Relaxed surfaces of BaSiLi2Se4 (I-42m)

Miller indices refer to the conventional cell with roughly a = 6.9 Å, c = 8.3 Å. A slab's termination, or an adsorbate's site, needn't be the most stable one. Unless it was free, the lattice is the bulk crystal's, which may come from another functional.

A (100) slab (4 Ba, 8 Li, 16 Se and 4 Si atoms), relaxed in r2SCAN+rVV10:
32
Lattice="6.9223 0 0 0 8.2932 0 0 0 28.8199" pbc="T T F"
Se 5.726 2.698 7.771
Se 1.196 5.596 7.771
Si 0 4.147 9.005
Ba 0 0 9.182
Li 3.868 2.6 9.429
Li 3.054 5.694 9.429
Se 1.446 2.936 10.385
Se 5.476 5.357 10.385
Se 4.846 1.272 11.401
Se 2.076 7.021 11.401
Li 0.1 2.105 12.606
Li 6.822 6.188 12.606
Si 3.461 0 12.691
Ba 3.461 4.147 12.752
Se 2.182 1.333 14.015
Se 4.741 6.96 14.015
Se 5.643 2.813 14.805
Se 1.279 5.48 14.805
Ba 0 0 16.067
Si 0 4.147 16.129
Li 3.561 2.041 16.214
Li 3.361 6.252 16.214
Se 1.385 2.874 17.419
Se 5.537 5.419 17.419
Se 4.907 1.211 18.435
Se 2.015 7.082 18.435
Li 0.407 1.547 19.391
Li 6.516 6.746 19.391
Ba 3.461 4.147 19.638
Si 3.461 0 19.815
Se 2.265 1.449 21.049
Se 4.657 6.844 21.049

A (110) slab (3 Ba, 6 Li, 12 Se and 3 Si atoms), relaxed in r2SCAN+rVV10:
24
Lattice="6.4151 0 0 -1.0545 6.3278 0 0 0 30.4844" pbc="T T F"
Se 1.121 0.973 8.497
Li 5.476 2.185 8.707
Se 4.285 0.457 10.238
Si 0.128 0.088 10.308
Ba 2.496 3.352 10.39
Se -0.653 4.138 10.368
Se 0.953 1.015 12.233
Li 3.368 0.228 12.754
Li 5.808 3.134 12.809
Se 3.496 4.281 13.374
Ba 0.099 0.027 15.242
Se 3.362 1.104 15.242
Si 2.669 3.275 15.242
Se 0.398 3.379 15.242
Se 3.496 4.281 17.11
Li 3.368 0.228 17.73
Li 5.808 3.134 17.675
Se 0.953 1.015 18.251
Ba 2.496 3.352 20.095
Se -0.653 4.138 20.117
Si 0.128 0.088 20.176
Se 4.285 0.457 20.246
Li 5.476 2.185 21.777
Se 1.121 0.973 21.987

A (101) slab (6 Ba, 12 Li, 24 Se and 6 Si atoms), relaxed in r2SCAN+rVV10:
48
Lattice="6.9223 0 0 0 10.8026 0 0 0 31.7429" pbc="T T F"
Ba 6.893 0.182 8.256
Se 5.738 3.112 8.542
Se 2.052 8.61 8.654
Li 0.212 6.95 9.415
Li 3.863 2.18 9.991
Se 1.397 5.033 10.393
Si 0.011 3.264 10.455
Si 3.4 8.634 10.484
Se 4.727 10.523 10.46
Se 4.815 6.873 10.587
Se 1.375 1.427 10.739
Li 3.482 4.958 11.811
Li 6.898 10.154 11.936
Se 5.469 3.304 12.237
Se 2.117 8.72 12.384
Ba 6.858 6.358 13.164
Ba 3.398 0.926 13.304
Se 2.104 3.996 13.978
Se 5.554 9.38 14.04
Li 6.839 2.571 14.472
Li 3.406 7.94 14.541
Se 1.245 0.596 15.714
Se 4.729 5.99 15.685
Si 3.391 4.156 15.845
Si 6.852 9.543 15.898
Se 4.706 2.3 16.029
Se 1.268 7.709 16.057
Li 6.867 5.759 17.202
Li 3.378 0.325 17.271
Se 2.093 4.319 17.702
Se 5.565 9.703 17.765
Ba 6.859 1.97 18.439
Ba 3.397 7.341 18.579
Se 5.578 4.979 19.359
Se 2.007 10.395 19.506
Li 3.437 3.545 19.807
Li 0.021 8.741 19.932
Se 4.836 1.47 21.004
Se 1.354 6.826 21.155
Se 1.266 3.176 21.283
Si 6.861 5.065 21.259
Si 3.472 10.435 21.287
Se 4.858 8.666 21.35
Li 0.402 0.716 21.752
Li 3.673 6.749 22.328
Se 5.513 5.089 23.089
Se 2.277 10.587 23.201
Ba 3.432 2.714 23.487

A (211) slab (4 Ba, 8 Li, 16 Se and 4 Si atoms), relaxed in r2SCAN+rVV10 with the first 13 atoms held:
32
Lattice="6.4151 0 0 1.6258 10.6795 0 0 0 26.7716" pbc="T T F"
Li 3.208 5.609 11.621
Se 7.259 6.761 11.683
Se 5.939 10.398 11.905
Se 4.579 3.415 12.096
Ba 2.68 9.542 12.346
Li 0.527 2.797 13.071
Se 4.149 6.916 13.701
Si 6.415 6.73 13.796
Li 5.888 10.664 14.521
Se 1.899 1.137 14.583
Se 6.994 4.774 14.805
Se 7.259 8.47 14.996
Ba 3.735 3.918 15.246
Se 6.677 7.438 7.881
Se 4.538 1.7 8.72
Si 2.273 7.306 8.661
Se 3.138 5.316 8.963
Li 0.292 0.505 9.066
Se 3.432 9.103 9.126
Ba 6.317 4.411 9.416
Li 5.843 8.505 10.106
Si 3.778 1.681 10.83
Se 1.493 1.887 10.842
Li 3.299 7.621 16.101
Si 1.082 1.088 16.742
Se 5.206 1.296 16.768
Li 6.779 4.796 17.269
Se 3.19 9.748 17.733
Se 4.639 5.933 17.801
Se 1.868 2.854 17.954
Ba 6.292 8.855 17.976
Li 4.29 3.423 18.446
